Relaxed surfaces of BaW2O6 (C2/m)

Miller indices refer to the conventional cell with roughly a = 5.3 Å, b = 9.7 Å, c = 5.8 Å, beta = 91.7°. A slab's termination, or an adsorbate's site, needn't be the most stable one. Unless it was free, the lattice is the bulk crystal's, which may come from another functional.

A (11-1) slab with OH added as an adsorbate (3 Ba, 1 H, 19 O and 6 W atoms, net moment 5 μB), relaxed in r2SCAN+U with the first 9 atoms held:
29
Lattice="5.4845 0 0 -2.2693 7.1063 0 0 0 25.2767" pbc="T T F"
O 3.246 1.468 6.437
O -1.041 4.154 6.796
W 2.939 2.943 7.332
O 1.843 4.566 7.3
Ba 3.098 6.989 7.738
O 1.138 2.333 8.096
W 0.16 3.99 8.275
O 4.076 2.858 8.891
O -0.282 5.726 8.894
O 1.097 4.16 10.208
O 2.331 6.814 10.206
W 0.648 5.874 10.78
O 1.931 0.378 11.03
Ba 3.072 2.846 11.494
O -1.067 5.212 11.748
W -2.104 6.81 11.873
O -0.364 1.395 12.439
O 1.757 5.771 12.425
O -1.306 7.001 13.845
O 1.968 2.653 13.925
W 0.38 1.56 14.432
O -0.768 3.146 14.503
Ba 0.703 5.434 14.776
O 4.101 0.912 15.229
W 3.106 2.586 15.612
O 2.813 4.303 15.92
O 1.455 1.673 16.054
O 3.778 2.426 17.393
H 4.171 1.577 17.626

A (11-1) slab with OH added as an adsorbate (3 Ba, 1 H, 19 O and 6 W atoms, net moment 5 μB), relaxed in r2SCAN+U with the first 9 atoms held:
29
Lattice="5.4845 0 0 -2.2693 7.1063 0 0 0 25.2767" pbc="T T F"
O 3.246 1.468 6.437
O -1.041 4.154 6.796
W 2.939 2.943 7.332
O 1.843 4.566 7.3
Ba 3.098 6.989 7.738
O 1.138 2.333 8.096
W 0.16 3.99 8.275
O 4.076 2.858 8.891
O -0.282 5.726 8.894
O 1.099 4.147 10.202
O 2.299 6.831 10.217
W 0.639 5.856 10.779
O 1.933 0.357 11.087
Ba 3.07 2.805 11.473
O -1.113 5.179 11.667
W -2.122 6.783 11.882
O 1.747 5.739 12.425
O -0.346 1.382 12.451
O -1.316 6.923 13.84
O 2.024 2.577 13.943
W 0.423 1.5 14.438
O -0.689 3.105 14.618
Ba 0.738 5.468 14.829
O 4.122 0.842 15.171
W 3.142 2.514 15.629
O 1.521 1.517 16.044
O 2.808 4.215 15.96
O 3.791 2.29 17.408
H 4.138 1.422 17.636

A (11-1) slab with O added as an adsorbate (3 Ba, 19 O and 6 W atoms, net moment 6 μB), relaxed in r2SCAN+U with the first 9 atoms held:
28
Lattice="5.4845 0 0 -2.2693 7.1063 0 0 0 25.2767" pbc="T T F"
O 3.246 1.468 6.437
O -1.041 4.154 6.796
W 2.939 2.943 7.332
O 1.843 4.566 7.3
Ba 3.098 6.989 7.738
O 1.138 2.333 8.096
W 0.16 3.99 8.275
O 4.076 2.858 8.891
O -0.282 5.726 8.894
O 1.05 4.144 10.238
O 2.234 6.809 10.243
W 0.578 5.85 10.826
O 1.842 0.336 11.018
Ba 3.076 2.73 11.349
O -1.191 5.167 11.711
W 3.298 6.763 11.917
O -0.323 1.414 12.442
O 1.622 5.848 12.516
O 2.168 2.592 13.826
O -1.303 6.927 13.815
W 0.564 1.586 14.369
O -0.504 3.108 14.721
Ba 0.575 5.615 15.053
O 4.334 0.733 15.235
W 3.152 2.637 15.555
O 1.653 1.415 15.941
O 2.775 4.242 16.135
O 4.191 1.302 16.592

A (11-1) slab with O added as an adsorbate (3 Ba, 19 O and 6 W atoms, net moment 4 μB), relaxed in r2SCAN+U with the first 9 atoms held:
28
Lattice="5.4845 0 0 -2.2693 7.1063 0 0 0 25.2767" pbc="T T F"
O 3.246 1.468 6.437
O -1.041 4.154 6.796
W 2.939 2.943 7.332
O 1.843 4.566 7.3
Ba 3.098 6.989 7.738
O 1.138 2.333 8.096
W 0.16 3.99 8.275
O 4.076 2.858 8.891
O -0.282 5.726 8.894
O 1.103 4.158 10.192
O 2.29 6.853 10.245
W 0.628 5.853 10.8
O 1.896 0.358 11.052
Ba 3.09 2.791 11.41
O -1.106 5.175 11.707
W -2.123 6.796 11.909
O 1.751 5.718 12.418
O -0.419 1.315 12.603
O 1.564 2.651 13.581
O -1.197 6.872 13.833
W 0.633 1.45 14.51
Ba 0.884 5.365 14.85
O 4.376 0.766 15.163
O -0.316 3.01 15.363
O 1.866 1.256 15.879
O 2.73 3.883 15.988
W 3.542 2.322 16.156
O 3.902 2.105 17.801

A (11-1) slab with O added as an adsorbate (3 Ba, 19 O and 6 W atoms, net moment 4 μB), relaxed in r2SCAN+U with the first 9 atoms held:
28
Lattice="5.4845 0 0 -2.2693 7.1063 0 0 0 25.2767" pbc="T T F"
O 3.246 1.468 6.437
O -1.041 4.154 6.796
W 2.939 2.943 7.332
O 1.843 4.566 7.3
Ba 3.098 6.989 7.738
O 1.138 2.333 8.096
W 0.16 3.99 8.275
O 4.076 2.858 8.891
O -0.282 5.726 8.894
O 1.11 4.147 10.187
O 2.271 6.864 10.264
W 0.626 5.838 10.801
O 1.902 0.337 11.11
Ba 3.098 2.75 11.404
O -1.137 5.144 11.643
W -2.132 6.756 11.923
O 1.741 5.687 12.426
O -0.406 1.294 12.621
O 1.619 2.593 13.599
O -1.207 6.812 13.833
W 0.635 1.41 14.495
Ba 0.894 5.36 14.897
O 4.39 0.709 15.185
O -0.341 2.968 15.28
O 1.862 1.21 15.885
O 2.738 3.851 15.989
W 3.53 2.276 16.134
O 3.934 2.077 17.77

A (11-1) slab (3 Ba, 18 O and 6 W atoms, net moment 6 μB), relaxed in r2SCAN+U with the first 9 atoms held:
27
Lattice="5.4845 0 0 -2.2693 7.1063 0 0 0 25.2767" pbc="T T F"
O 3.246 1.468 6.437
O -1.041 4.154 6.796
W 2.939 2.943 7.332
O 1.843 4.566 7.3
Ba 3.098 6.989 7.738
O 1.138 2.333 8.096
W 0.16 3.99 8.275
O 4.076 2.858 8.891
O -0.282 5.726 8.894
O 1.097 4.144 10.198
O 2.249 6.861 10.261
W 0.609 5.841 10.797
O 1.885 0.329 11.112
Ba 3.091 2.732 11.402
O -1.167 5.138 11.621
W 3.33 6.734 11.928
O 1.702 5.71 12.449
O -0.371 1.321 12.583
O 1.815 2.481 13.704
O -1.303 6.784 13.844
W 0.564 1.413 14.492
O -0.418 3.052 14.931
Ba 0.827 5.457 14.929
O 4.349 0.749 15.285
W 3.326 2.442 15.714
O 1.686 1.206 15.944
O 2.701 4.016 16.197

A (11-1) slab with O2H added as an adsorbate (3 Ba, 1 H, 20 O and 6 W atoms, net moment 5 μB), relaxed in r2SCAN+U with the first 9 atoms held:
30
Lattice="5.4845 0 0 -2.2693 7.1063 0 0 0 25.2767" pbc="T T F"
O 3.246 1.468 6.437
O -1.041 4.154 6.796
W 2.939 2.943 7.332
O 1.843 4.566 7.3
Ba 3.098 6.989 7.738
O 1.138 2.333 8.096
W 0.16 3.99 8.275
O 4.076 2.858 8.891
O -0.282 5.726 8.894
O 1.095 4.158 10.212
O 2.328 6.806 10.194
W 0.649 5.876 10.772
O 1.94 0.379 11.033
Ba 3.072 2.854 11.5
O -1.073 5.212 11.729
W -2.106 6.81 11.868
O -0.36 1.409 12.404
O 1.756 5.78 12.424
O -1.34 6.996 13.832
O 1.991 2.647 13.989
W 0.342 1.568 14.428
O -0.77 3.152 14.521
Ba 0.715 5.48 14.789
O 4.092 0.917 15.241
W 3.055 2.536 15.638
O 1.39 1.578 16.035
O 2.817 4.26 16.006
O 3.143 2.065 17.543
O 4.458 2.672 17.485
H 4.268 3.555 17.853

A (11-1) slab with O2H added as an adsorbate (3 Ba, 1 H, 20 O and 6 W atoms, net moment 5 μB), relaxed in r2SCAN+U with the first 9 atoms held:
30
Lattice="5.4845 0 0 -2.2693 7.1063 0 0 0 25.2767" pbc="T T F"
O 3.246 1.468 6.437
O -1.041 4.154 6.796
W 2.939 2.943 7.332
O 1.843 4.566 7.3
Ba 3.098 6.989 7.738
O 1.138 2.333 8.096
W 0.16 3.99 8.275
O 4.076 2.858 8.891
O -0.282 5.726 8.894
O 1.074 4.154 10.222
O 2.292 6.806 10.218
W 0.617 5.864 10.8
O 1.896 0.365 11.021
Ba 3.085 2.809 11.434
O -1.117 5.2 11.734
W -2.141 6.798 11.886
O -0.35 1.4 12.44
O 1.702 5.807 12.463
O -1.304 6.984 13.843
O 2.079 2.597 13.887
W 0.454 1.565 14.429
O -0.663 3.167 14.512
Ba 0.694 5.553 14.901
O 4.203 0.93 15.298
W 3.166 2.634 15.561
O 2.873 4.343 15.888
O 1.545 1.643 16.025
H 4.465 0.763 17.163
O 3.755 2.464 17.379
O 4.08 1.214 17.945

A (11-1) slab with O2H added as an adsorbate (3 Ba, 1 H, 20 O and 6 W atoms, net moment 5 μB), relaxed in r2SCAN+U with the first 9 atoms held:
30
Lattice="5.4845 0 0 -2.2693 7.1063 0 0 0 25.2767" pbc="T T F"
O 3.246 1.468 6.437
O -1.041 4.154 6.796
W 2.939 2.943 7.332
O 1.843 4.566 7.3
Ba 3.098 6.989 7.738
O 1.138 2.333 8.096
W 0.16 3.99 8.275
O 4.076 2.858 8.891
O -0.282 5.726 8.894
O 1.075 4.153 10.225
O 2.294 6.803 10.213
W 0.62 5.865 10.798
O 1.9 0.365 11.022
Ba 3.079 2.812 11.432
O -1.114 5.202 11.732
W -2.138 6.796 11.882
O -0.349 1.404 12.425
O 1.706 5.805 12.46
O -1.313 6.991 13.837
O 2.062 2.614 13.883
W 0.434 1.576 14.41
O -0.68 3.175 14.5
Ba 0.685 5.552 14.894
O 4.183 0.94 15.266
W 3.15 2.625 15.552
O 2.867 4.334 15.892
O 1.517 1.651 16.013
H 4.539 0.771 17.227
O 3.721 2.442 17.376
O 4.031 1.187 17.95

A (11-1) slab with O2H added as an adsorbate (3 Ba, 1 H, 20 O and 6 W atoms, net moment 5 μB), relaxed in r2SCAN+U with the first 9 atoms held:
30
Lattice="5.4845 0 0 -2.2693 7.1063 0 0 0 25.2767" pbc="T T F"
O 3.246 1.468 6.437
O -1.041 4.154 6.796
W 2.939 2.943 7.332
O 1.843 4.566 7.3
Ba 3.098 6.989 7.738
O 1.138 2.333 8.096
W 0.16 3.99 8.275
O 4.076 2.858 8.891
O -0.282 5.726 8.894
O 1.103 4.146 10.201
O 2.3 6.828 10.208
W 0.645 5.859 10.771
O 1.942 0.358 11.092
Ba 3.067 2.812 11.48
O -1.11 5.177 11.655
W -2.115 6.779 11.88
O -0.353 1.391 12.418
O 1.752 5.734 12.421
O -1.337 6.935 13.82
O 2.016 2.613 14.007
W 0.367 1.526 14.42
O -0.717 3.11 14.602
Ba 0.748 5.461 14.817
O 4.096 0.853 15.175
W 3.073 2.46 15.656
O 1.43 1.458 16.02
O 2.812 4.173 16.056
O 3.169 1.945 17.549
O 4.477 2.562 17.48
H 4.287 3.446 17.844

A (11-1) slab with O2H added as an adsorbate (3 Ba, 1 H, 20 O and 6 W atoms, net moment 5 μB), relaxed in r2SCAN+U with the first 9 atoms held:
30
Lattice="5.4845 0 0 -2.2693 7.1063 0 0 0 25.2767" pbc="T T F"
O 3.246 1.468 6.437
O -1.041 4.154 6.796
W 2.939 2.943 7.332
O 1.843 4.566 7.3
Ba 3.098 6.989 7.738
O 1.138 2.333 8.096
W 0.16 3.99 8.275
O 4.076 2.858 8.891
O -0.282 5.726 8.894
O 1.09 4.147 10.208
O 2.273 6.835 10.228
W 0.619 5.851 10.793
O 1.908 0.351 11.076
Ba 3.08 2.779 11.431
O -1.143 5.172 11.655
W -2.143 6.777 11.888
O -0.338 1.381 12.466
O 1.713 5.759 12.45
O -1.287 6.916 13.825
O 2.11 2.557 13.918
W 0.49 1.499 14.435
O -0.601 3.113 14.629
Ba 0.732 5.523 14.914
O 4.225 0.845 15.241
W 3.194 2.546 15.59
O 1.604 1.486 16.017
O 2.858 4.237 15.961
H 4.499 0.613 17.127
O 3.772 2.301 17.4
O 4.092 1.027 17.916

A (11-1) slab (3 Ba, 18 O and 6 W atoms, net moment 6 μB), relaxed in r2SCAN+U with the first 9 atoms held:
27
Lattice="5.4845 0 0 -2.2693 7.1063 0 0 0 25.2767" pbc="T T F"
O 3.246 1.468 6.437
O -1.041 4.154 6.796
W 2.939 2.943 7.332
O 1.843 4.566 7.3
Ba 3.098 6.989 7.738
O 1.138 2.333 8.096
W 0.16 3.99 8.275
O 4.076 2.858 8.891
O -0.282 5.726 8.894
O 1.078 4.138 10.212
O 2.239 6.833 10.252
W 0.594 5.836 10.81
O 1.875 0.332 11.1
Ba 3.086 2.74 11.374
O -1.18 5.142 11.635
W 3.315 6.744 11.921
O -0.389 1.333 12.525
O 1.672 5.743 12.478
O -1.3 6.849 13.84
O 2.09 2.608 13.854
W 0.52 1.473 14.469
O -0.459 3.13 14.651
Ba 0.813 5.576 14.987
O 4.324 0.894 15.443
W 3.225 2.518 15.414
O 1.72 1.307 15.948
O 2.915 3.991 16.31
